Relaxed crystal structures

LiNbN2 (Pnma), relaxed in HSE06:
{"group": "Pnma", "cell": {"a": 6.103, "b": 4.165, "c": 7.379}, "sites": [["Li", "4c", 0.0778, 0.25, 0.1019], ["Nb", "4c", 0.0801, 0.25, 0.6353], ["N", "4c", 0.4081, 0.25, 0.6502], ["N", "4c", 0.4177, 0.25, 0.0972]]}

RbLi6NbO6 (R-3m), relaxed in HSE06:
{"group": "R-3m", "cell": {"a": 8.229, "c": 7.235}, "sites": [["Rb", "3a", 0, 0, 0], ["Li", "18g", 0.3427, 0, 0.5], ["Nb", "3b", 0, 0, 0.5], ["O", "18h", 0.118, 0.882, 0.6515]]}

CsLi6NbO6 (R-3m), relaxed in HSE06:
{"group": "R-3m", "cell": {"a": 8.314, "c": 7.336}, "sites": [["Cs", "3a", 0, 0, 0], ["Li", "18g", 0.3412, 0, 0.5], ["Nb", "3b", 0, 0, 0.5], ["O", "18h", 0.1172, 0.8828, 0.6495]]}

Li5NbO5 (C2/m), relaxed in HSE06:
{"group": "C2/m", "cell": {"a": 10.071, "b": 5.853, "c": 7.313, "beta": 88.05}, "sites": [["Nb", "4i", 0.0919, 0, 0.8112], ["O", "4g", 0, 0.23, 0], ["O", "8j", 0.1535, 0.2497, 0.6674], ["O", "4i", 0.2472, 0, 0.9653], ["O", "4i", 0.9213, 0, 0.684], ["Li", "4i", 0.2412, 0, 0.4437], ["Li", "4i", 0.4018, 0, 0.1233], ["Li", "8j", 0.1716, 0.2205, 0.1449], ["Li", "4h", 0, 0.2068, 0.5]]}

Li5NbO5 (P-1), relaxed in HSE06:
{"group": "P-1", "cell": {"a": 5.849, "b": 5.845, "c": 7.334, "alpha": 85.61, "beta": 85.9, "gamma": 59.49}, "sites": [["Nb", "2i", 0.1827, 0.9319, 0.8086], ["O", "2i", -0.0052, 0.233, -0.0053], ["O", "2i", 0.2758, 0.1465, 0.6576], ["O", "2i", 0.3304, 0.6153, 0.6735], ["O", "2i", 0.4926, 0.7622, 0.9634], ["O", "2i", 0.8439, 0.0775, 0.6843], ["Li", "2i", 0.4836, 0.7329, 0.4406], ["Li", "2i", 0.8024, 0.5832, 0.1232], ["Li", "2i", 0.3278, 0.0493, 0.1351], ["Li", "2i", 0.3504, 0.5929, 0.1481], ["Li", "2i", -0.0115, 0.2156, 0.4841]]}
